Relaxed structures: Pm-3m TmMg(100) on P61 In2Se3(10-10)

10 cells of TmMg(100) on 1 of In2Se3(10-10), with [010] along [1-210]; the film is strained by +3.4% and −3.6% in the plane and +0.2% along its normal. The learned potential PET-MAD placed the film on the substrate, for up to three pairs of terminations. DFT then relaxed up to 6 Å on each side of the interface, with the rest of the substrate held and the rest of the film rigid, and the same atoms of each slab alone.

The interface (48 In, 40 Mg, 72 Se and 40 Tm atoms), relaxed in r2SCAN+rVV10:
200
Lattice="7.2031 0 0 0 19.3163 0 0 0 51.84" pbc="T T F"
Se 5.067 2.857 6.554
Se 2.423 6.289 6.829
Se 4.628 10.372 6.816
Se 2.018 13.69 6.956
Se 2.478 18.684 6.962
Se 5.296 15.627 7.114
In 2.98 3.968 7.483
In 4.364 12.811 7.535
In 4.662 0.604 7.556
In 2.749 16.016 7.651
Se 5.8 6.843 8.729
Se 1.232 9.594 8.913
Se 1.254 2.766 8.966
In 1.194 6.951 8.991
In 5.759 9.678 8.993
In 6.253 16.294 9.37
In 1.425 19.25 9.363
Se 6.122 12.696 9.487
Se 5.993 19.046 9.52
Se 1.54 16.506 9.934
Se 5.126 3.634 10.924
In 4.76 6.54 11.096
Se 2.163 12.815 11.101
In 2.555 3.28 11.209
In 2.267 10.158 11.215
Se 2.17 6.09 11.253
Se 2.922 0.422 11.438
Se 4.711 9.368 11.417
In 4.662 13.394 11.42
Se 4.597 16.055 11.363
Se 6.079 18.993 13.189
In 6.081 3.753 13.333
Se 6.271 6.388 13.311
Se 0.728 10.049 13.298
In 1.287 0.534 13.428
Se 1.41 15.774 13.354
In 1.052 12.889 13.504
Se 1.401 3.168 13.581
In 6.03 16.108 13.574
Se 5.689 13.268 13.752
Se 2.241 6.829 15.012
Se 4.87 9.607 15.196
Se 4.669 2.896 15.301
In 4.794 6.973 15.371
In 2.225 9.669 15.396
In 4.978 0.011 15.536
Se 2.534 12.555 15.632
In 2.409 16.631 15.562
Se 2.333 19.265 15.737
Se 4.962 16.488 15.92
Se 1.514 3.61 17.18
In 6.151 3.23 17.428
In 1.173 6.45 17.358
Se 5.802 12.826 17.351
In 5.916 10.192 17.505
Se 6.476 0.391 17.634
Se 5.793 6.116 17.578
In 1.122 13.412 17.6
Se 0.932 16.046 17.622
Se 1.124 9.335 17.744
Se 2.478 18.993 19.427
Se 2.67 6.388 19.549
Se 4.329 10.049 19.536
In 2.48 3.753 19.57
Se 5.012 15.774 19.592
In 4.889 0.534 19.666
In 4.654 12.889 19.742
Se 5.002 3.168 19.819
In 2.428 16.108 19.812
Se 2.088 13.268 19.99
Se 5.843 6.829 21.25
Se 1.269 9.607 21.434
Se 1.067 2.896 21.539
In 1.193 6.973 21.609
In 5.827 9.669 21.634
In 1.377 0.011 21.774
In 6.01 16.631 21.8
Se 6.136 12.555 21.87
Se 5.934 19.265 21.975
Se 1.36 16.488 22.158
Se 5.115 3.61 23.418
In 4.775 6.45 23.596
Se 2.201 12.826 23.589
In 2.55 3.23 23.666
In 2.314 10.192 23.743
Se 2.191 6.116 23.817
In 4.723 13.412 23.838
Se 2.874 0.391 23.872
Se 4.534 16.046 23.86
Se 4.726 9.335 23.982
Se 0.57 9.416 25.367
In 1.204 0.457 25.882
In 5.914 3.847 25.901
Se 6.032 6.4 25.916
Se 5.953 12.57 25.888
In 1.195 13.4 25.965
Se 1.41 16.018 25.961
Se 1.303 3.121 26.07
In 6.039 16.532 26.053
Se 5.891 19.177 26.077
In 2.088 9.693 27.316
Se 4.701 9.655 27.386
Se 2.396 19.143 28.117
Se 5.019 3.111 28.226
Se 2.097 12.239 28.158
Se 4.998 15.637 28.238
In 5.057 7.202 28.361
In 5.05 12.513 28.489
Se 2.061 7.361 28.579
In 2.313 16.263 28.622
In 5.063 0.321 28.74
In 2.341 3.289 28.786
In 0.168 5.745 29.652
In 3.979 9.754 30.057
Se 0.046 9.809 30.741
Se 0.168 17.72 30.842
Tm 2.229 0.223 30.927
Se 0.133 1.942 30.871
Se 0.082 13.862 30.873
Se 3.706 5.779 31.002
Se 3.667 13.82 30.99
Tm 5.424 15.859 31.16
Tm 1.875 11.814 31.317
Tm 5.42 3.764 31.368
Tm 1.982 7.882 31.498
Tm 5.538 11.899 31.623
Tm 1.804 3.991 31.734
Tm 5.648 7.666 31.654
Tm 1.886 15.736 31.671
Tm 5.51 0.145 31.859
Mg 3.634 2.067 33.53
Mg 3.732 9.846 33.47
Mg 0.148 9.862 33.496
Mg 3.667 17.569 33.507
Mg 0.181 2.007 33.625
Mg 0.123 5.91 33.593
Mg 0.105 13.759 33.59
Mg 3.717 13.76 33.629
Mg 0.16 17.602 33.61
Mg 3.742 5.883 33.654
Tm 5.54 3.968 35.395
Tm 1.92 7.92 35.37
Tm 5.532 7.932 35.393
Tm 1.923 11.74 35.382
Tm 5.532 11.745 35.405
Tm 5.514 15.687 35.42
Tm 1.938 0.153 35.472
Tm 5.524 0.17 35.478
Tm 1.924 4.005 35.484
Tm 1.917 15.648 35.486
Mg 0.125 2.103 37.26
Mg 3.727 2.103 37.26
Mg 0.125 5.966 37.26
Mg 3.727 5.966 37.26
Mg 0.125 9.829 37.26
Mg 3.727 9.829 37.26
Mg 0.125 13.692 37.26
Mg 3.727 13.692 37.26
Mg 0.125 17.555 37.26
Mg 3.727 17.555 37.26
Tm 1.926 0.171 39.131
Tm 5.527 0.171 39.131
Tm 1.926 4.034 39.131
Tm 5.527 4.034 39.131
Tm 1.926 7.897 39.131
Tm 5.527 7.897 39.131
Tm 1.926 11.761 39.131
Tm 5.527 11.761 39.131
Tm 1.926 15.624 39.131
Tm 5.527 15.624 39.131
Mg 0.127 2.102 41.044
Mg 3.728 2.102 41.044
Mg 0.127 5.965 41.044
Mg 3.728 5.965 41.044
Mg 0.127 9.829 41.044
Mg 3.728 9.829 41.044
Mg 0.127 13.692 41.044
Mg 3.728 13.692 41.044
Mg 0.127 17.555 41.044
Mg 3.728 17.555 41.044
Tm 1.924 0.171 42.994
Tm 5.526 0.171 42.994
Tm 1.924 4.034 42.994
Tm 5.526 4.034 42.994
Tm 1.924 7.897 42.994
Tm 5.526 7.897 42.994
Tm 1.924 11.761 42.994
Tm 5.526 11.761 42.994
Tm 1.924 15.624 42.994
Tm 5.526 15.624 42.994
Mg 0.125 2.102 44.992
Mg 3.727 2.102 44.992
Mg 0.125 5.966 44.992
Mg 3.727 5.966 44.992
Mg 0.125 9.829 44.992
Mg 3.727 9.829 44.992
Mg 0.125 13.692 44.992
Mg 3.727 13.692 44.992
Mg 0.125 17.555 44.992
Mg 3.727 17.555 44.992

The strained slab of Pm-3m TmMg(100) alone (40 Mg and 40 Tm atoms), relaxed in r2SCAN+rVV10:
80
Lattice="7.2031 0 0 0 19.3163 0 0 0 26.88" pbc="T T F"
Tm 1.917 0.191 6.949
Tm 5.519 0.191 6.949
Tm 1.917 4.054 6.949
Tm 5.519 4.054 6.949
Tm 1.917 7.917 6.949
Tm 5.519 7.917 6.949
Tm 1.917 11.78 6.949
Tm 5.519 11.78 6.949
Tm 1.917 15.644 6.949
Tm 5.519 15.644 6.949
Mg 0.117 2.122 8.738
Mg 3.718 2.122 8.738
Mg 0.117 5.985 8.738
Mg 3.718 5.985 8.738
Mg 0.117 9.848 8.738
Mg 3.718 9.848 8.738
Mg 0.117 13.712 8.738
Mg 3.718 13.712 8.738
Mg 0.117 17.575 8.738
Mg 3.718 17.575 8.738
Tm 1.917 0.19 10.593
Tm 5.519 0.19 10.593
Tm 1.917 4.053 10.593
Tm 5.519 4.053 10.593
Tm 1.917 7.917 10.593
Tm 5.519 7.917 10.593
Tm 1.917 11.78 10.593
Tm 5.519 11.78 10.593
Tm 1.917 15.643 10.593
Tm 5.519 15.643 10.593
Mg 0.117 2.122 12.456
Mg 3.718 2.122 12.456
Mg 0.117 5.985 12.456
Mg 3.718 5.985 12.456
Mg 0.117 9.848 12.456
Mg 3.718 9.848 12.456
Mg 0.117 13.711 12.456
Mg 3.718 13.711 12.456
Mg 0.117 17.575 12.456
Mg 3.718 17.575 12.456
Tm 1.917 0.19 14.327
Tm 5.519 0.19 14.327
Tm 1.917 4.053 14.327
Tm 5.519 4.053 14.327
Tm 1.917 7.917 14.327
Tm 5.519 7.917 14.327
Tm 1.917 11.78 14.327
Tm 5.519 11.78 14.327
Tm 1.917 15.643 14.327
Tm 5.519 15.643 14.327
Mg 0.119 2.121 16.24
Mg 3.72 2.121 16.24
Mg 0.119 5.984 16.24
Mg 3.72 5.984 16.24
Mg 0.119 9.848 16.24
Mg 3.72 9.848 16.24
Mg 0.119 13.711 16.24
Mg 3.72 13.711 16.24
Mg 0.119 17.574 16.24
Mg 3.72 17.574 16.24
Tm 1.916 0.19 18.19
Tm 5.518 0.19 18.19
Tm 1.916 4.053 18.19
Tm 5.518 4.053 18.19
Tm 1.916 7.916 18.19
Tm 5.518 7.916 18.19
Tm 1.916 11.78 18.19
Tm 5.518 11.78 18.19
Tm 1.916 15.643 18.19
Tm 5.518 15.643 18.19
Mg 0.117 2.121 20.187
Mg 3.718 2.121 20.187
Mg 0.117 5.985 20.187
Mg 3.718 5.985 20.187
Mg 0.117 9.848 20.187
Mg 3.718 9.848 20.187
Mg 0.117 13.711 20.187
Mg 3.718 13.711 20.187
Mg 0.117 17.575 20.187
Mg 3.718 17.575 20.187

The interface (48 In, 40 Mg, 72 Se and 40 Tm atoms), relaxed in r2SCAN+rVV10:
200
Lattice="7.2031 0 0 0 19.3163 0 0 0 53.76" pbc="T T F"
Se 1.992 7.139 6.974
Se 1.872 12.246 7.125
Se 4.863 9.611 7.297
In 4.394 7.189 7.847
In 2.194 9.88 7.846
Se 1.607 3.582 9.073
Se 5.685 5.518 9.133
Se 6.052 0.214 9.233
Se 1.3 16.096 9.229
In 0.967 6.34 9.308
Se 5.806 12.927 9.296
In 1.224 13.556 9.29
In 6.468 2.644 9.63
In 5.927 10.398 9.593
Se 0.909 9.1 9.955
Se 2.375 19.102 11.265
Se 2.63 6.308 11.381
In 4.848 0.385 11.509
In 2.626 3.654 11.489
Se 4.257 10.029 11.47
Se 4.916 15.878 11.473
In 2.253 16.042 11.589
In 4.637 13.115 11.653
Se 5.124 3.087 11.838
Se 2.059 13.185 11.761
Se 5.843 6.829 13.108
Se 1.269 9.607 13.291
Se 1.067 2.896 13.396
In 1.193 6.973 13.466
In 5.827 9.669 13.492
In 1.377 0.011 13.632
Se 6.136 12.555 13.727
In 6.01 16.631 13.657
Se 5.934 19.265 13.832
Se 1.36 16.488 14.016
Se 5.115 3.61 15.276
Se 2.201 12.826 15.447
In 2.55 3.23 15.524
In 4.775 6.45 15.454
In 2.314 10.192 15.6
Se 2.874 0.391 15.73
Se 2.191 6.116 15.674
In 4.723 13.412 15.696
Se 4.534 16.046 15.717
Se 4.726 9.335 15.839
Se 6.079 18.993 17.522
Se 6.271 6.388 17.645
Se 0.728 10.049 17.632
In 6.081 3.753 17.666
Se 1.41 15.774 17.688
In 1.287 0.534 17.762
In 1.052 12.889 17.838
Se 1.401 3.168 17.915
In 6.03 16.108 17.908
Se 5.689 13.268 18.086
Se 2.241 6.829 19.346
Se 4.87 9.607 19.529
Se 4.669 2.896 19.635
In 4.794 6.973 19.704
In 2.225 9.669 19.73
In 4.978 0.011 19.87
In 2.409 16.631 19.895
Se 2.534 12.555 19.965
Se 2.333 19.265 20.07
Se 4.962 16.488 20.254
Se 1.514 3.61 21.514
In 1.173 6.45 21.692
Se 5.802 12.826 21.685
In 6.151 3.23 21.762
In 5.916 10.192 21.838
Se 5.793 6.116 21.912
In 1.122 13.412 21.934
Se 6.476 0.391 21.968
Se 0.932 16.046 21.955
Se 1.124 9.335 22.077
Se 2.478 18.993 23.76
In 2.48 3.753 23.904
Se 2.67 6.388 23.883
Se 4.329 10.049 23.87
Se 5.012 15.774 23.926
In 4.889 0.534 24
In 4.654 12.889 24.076
In 2.428 16.108 24.146
Se 5.002 3.168 24.153
Se 2.088 13.268 24.324
Se 5.843 6.829 25.584
Se 1.269 9.607 25.767
Se 1.067 2.896 25.873
In 1.193 6.973 25.942
In 5.827 9.669 25.968
In 1.377 0.011 26.108
In 6.01 16.631 26.133
Se 6.136 12.555 26.203
Se 5.934 19.265 26.308
Se 1.36 16.488 26.492
Se 4.566 3.986 27.71
In 4.575 6.661 27.927
Se 2.189 12.698 28.068
In 4.597 13.364 28.057
Se 2.838 0.523 28.203
In 2.089 3.161 28.318
Se 1.927 6.628 28.387
Se 4.763 9.299 28.361
In 1.96 9.529 28.423
Se 5.024 15.88 28.388
In 0.662 14.926 28.97
In 6.666 3.932 29.412
Se 6.471 12.773 29.895
In 2.668 17.951 30.095
Se 7.111 17.82 30.174
In 1.69 11.522 30.556
Se 5.564 6.122 30.776
Se 5.238 2.401 31.166
In 5.135 19.068 31.302
In 1.927 15.417 31.448
Se 1.713 7.72 32.188
Se 1.697 3.888 32.274
Se 5.152 15.344 32.307
Se 5.16 11.3 32.369
Se 1.678 0.157 32.546
Tm 7.05 13.35 32.614
Tm 3.619 5.817 32.828
Tm 7.062 5.843 33.041
Tm 7.084 17.351 33.004
Tm 3.411 13.302 33.115
Tm 7.04 2.016 33.246
Tm 7.04 9.511 33.242
Tm 3.528 1.995 33.286
Tm 3.495 17.427 33.252
Tm 3.39 9.564 33.354
Mg 1.595 15.335 34.927
Mg 5.305 15.294 35.001
Mg 1.715 3.974 35.094
Mg 5.247 3.996 35.109
Mg 1.696 7.553 35.113
Mg 5.226 7.601 35.055
Mg 1.534 11.581 35.074
Mg 5.318 11.587 35.106
Mg 5.316 19.257 35.1
Mg 1.639 19.289 35.192
Tm 3.479 1.923 36.911
Tm 7.056 1.961 36.907
Tm 3.435 9.629 36.906
Tm 7.064 9.565 36.893
Tm 3.438 13.487 36.901
Tm 7.055 13.498 36.943
Tm 3.46 17.272 36.886
Tm 7.059 17.283 36.89
Tm 3.462 5.771 36.985
Tm 7.072 5.764 36.974
Mg 1.655 3.823 38.747
Mg 5.257 3.823 38.747
Mg 1.655 7.686 38.747
Mg 5.257 7.686 38.747
Mg 1.655 11.55 38.747
Mg 5.257 11.55 38.747
Mg 1.655 15.413 38.747
Mg 5.257 15.413 38.747
Mg 1.655 19.276 38.747
Mg 5.257 19.276 38.747
Tm 3.456 1.891 40.619
Tm 7.058 1.891 40.619
Tm 3.456 5.755 40.619
Tm 7.058 5.755 40.619
Tm 3.456 9.618 40.619
Tm 7.058 9.618 40.619
Tm 3.456 13.481 40.619
Tm 7.058 13.481 40.619
Tm 3.456 17.344 40.619
Tm 7.058 17.344 40.619
Mg 1.657 3.822 42.532
Mg 5.259 3.822 42.532
Mg 1.657 7.686 42.532
Mg 5.259 7.686 42.532
Mg 1.657 11.549 42.532
Mg 5.259 11.549 42.532
Mg 1.657 15.412 42.532
Mg 5.259 15.412 42.532
Mg 1.657 19.276 42.532
Mg 5.259 19.276 42.532
Tm 3.455 1.891 44.481
Tm 7.056 1.891 44.481
Tm 3.455 5.754 44.481
Tm 7.056 5.754 44.481
Tm 3.455 9.618 44.481
Tm 7.056 9.618 44.481
Tm 3.455 13.481 44.481
Tm 7.056 13.481 44.481
Tm 3.455 17.344 44.481
Tm 7.056 17.344 44.481
Mg 1.655 3.823 46.479
Mg 5.257 3.823 46.479
Mg 1.655 7.686 46.479
Mg 5.257 7.686 46.479
Mg 1.655 11.549 46.479
Mg 5.257 11.549 46.479
Mg 1.655 15.413 46.479
Mg 5.257 15.413 46.479
Mg 1.655 19.276 46.479
Mg 5.257 19.276 46.479

The slab of P61 In2Se3(10-10) alone (48 In and 72 Se atoms), relaxed in r2SCAN+rVV10:
120
Lattice="7.2031 0 0 0 19.3163 0 0 0 40.32" pbc="T T F"
Se 1.992 7.139 7.33
Se 1.872 12.246 7.481
Se 4.863 9.611 7.653
In 4.394 7.189 8.203
In 2.194 9.88 8.202
Se 1.607 3.582 9.429
Se 5.685 5.518 9.489
Se 6.052 0.214 9.589
In 1.224 13.556 9.646
Se 1.3 16.096 9.585
In 0.967 6.34 9.664
Se 5.806 12.927 9.652
In 5.927 10.398 9.949
In 6.468 2.644 9.986
Se 0.909 9.1 10.311
Se 2.375 19.102 11.621
Se 2.63 6.308 11.737
In 2.626 3.654 11.845
Se 4.257 10.029 11.826
Se 4.916 15.878 11.829
In 4.848 0.385 11.865
In 2.253 16.042 11.945
In 4.637 13.115 12.009
Se 2.059 13.185 12.117
Se 5.124 3.087 12.194
Se 5.843 6.829 13.464
Se 1.269 9.607 13.647
Se 1.067 2.896 13.752
In 1.193 6.973 13.822
In 5.827 9.669 13.848
In 1.377 0.011 13.988
In 6.01 16.631 14.013
Se 6.136 12.555 14.083
Se 5.934 19.265 14.188
Se 1.36 16.488 14.372
Se 5.115 3.61 15.632
In 4.775 6.45 15.81
Se 2.201 12.826 15.803
In 2.55 3.23 15.88
Se 2.191 6.116 16.03
In 2.314 10.192 15.956
Se 2.874 0.391 16.086
In 4.723 13.412 16.052
Se 4.534 16.046 16.073
Se 4.726 9.335 16.195
Se 6.079 18.993 17.878
In 6.081 3.753 18.022
Se 6.271 6.388 18
Se 0.728 10.049 17.988
Se 1.41 15.774 18.044
In 1.287 0.534 18.117
In 1.052 12.889 18.194
Se 1.401 3.168 18.271
In 6.03 16.108 18.264
Se 5.689 13.268 18.442
Se 2.241 6.829 19.702
Se 4.87 9.607 19.885
Se 4.669 2.896 19.991
In 4.794 6.973 20.06
In 2.225 9.669 20.086
In 4.978 0.011 20.226
Se 2.534 12.555 20.321
In 2.409 16.631 20.251
Se 2.333 19.265 20.426
Se 4.962 16.488 20.61
Se 1.514 3.61 21.87
In 1.173 6.45 22.048
Se 5.802 12.826 22.041
In 6.151 3.23 22.118
In 5.916 10.192 22.194
Se 6.476 0.391 22.324
Se 5.793 6.116 22.268
In 1.122 13.412 22.29
Se 0.932 16.046 22.311
Se 1.124 9.335 22.433
Se 2.478 18.993 24.116
Se 2.67 6.388 24.238
Se 4.329 10.049 24.226
In 2.48 3.753 24.26
Se 5.012 15.774 24.282
In 4.889 0.534 24.356
In 4.654 12.889 24.432
Se 5.002 3.168 24.509
In 2.428 16.108 24.502
Se 2.088 13.268 24.68
Se 5.843 6.829 25.94
Se 1.269 9.607 26.123
Se 1.067 2.896 26.228
In 1.193 6.973 26.298
In 5.827 9.669 26.324
In 1.377 0.011 26.464
In 6.01 16.631 26.489
Se 6.136 12.555 26.559
Se 5.934 19.265 26.664
Se 1.36 16.488 26.848
Se 2.088 12.743 28.109
Se 5.139 3.528 28.199
In 2.552 3.473 28.308
In 4.954 6.39 28.37
In 2.362 10.045 28.446
Se 2.952 0.353 28.491
Se 2.284 6.231 28.491
In 4.588 13.317 28.474
Se 4.563 15.97 28.573
Se 4.837 9.446 28.695
Se 6.286 18.75 29.985
In 0.733 12.314 30.317
In 1.271 0.726 30.36
In 6.228 16 30.637
Se 1.384 3.264 30.661
In 5.959 3.892 30.67
Se 5.881 6.43 30.74
Se 1.171 9.893 30.726
Se 1.516 15.172 30.825
Se 5.597 13.242 30.899
In 4.993 0.211 32.093
In 2.798 16.825 32.137
Se 2.332 19.25 32.668
Se 5.345 2.571 32.827
Se 5.211 16.813 32.977
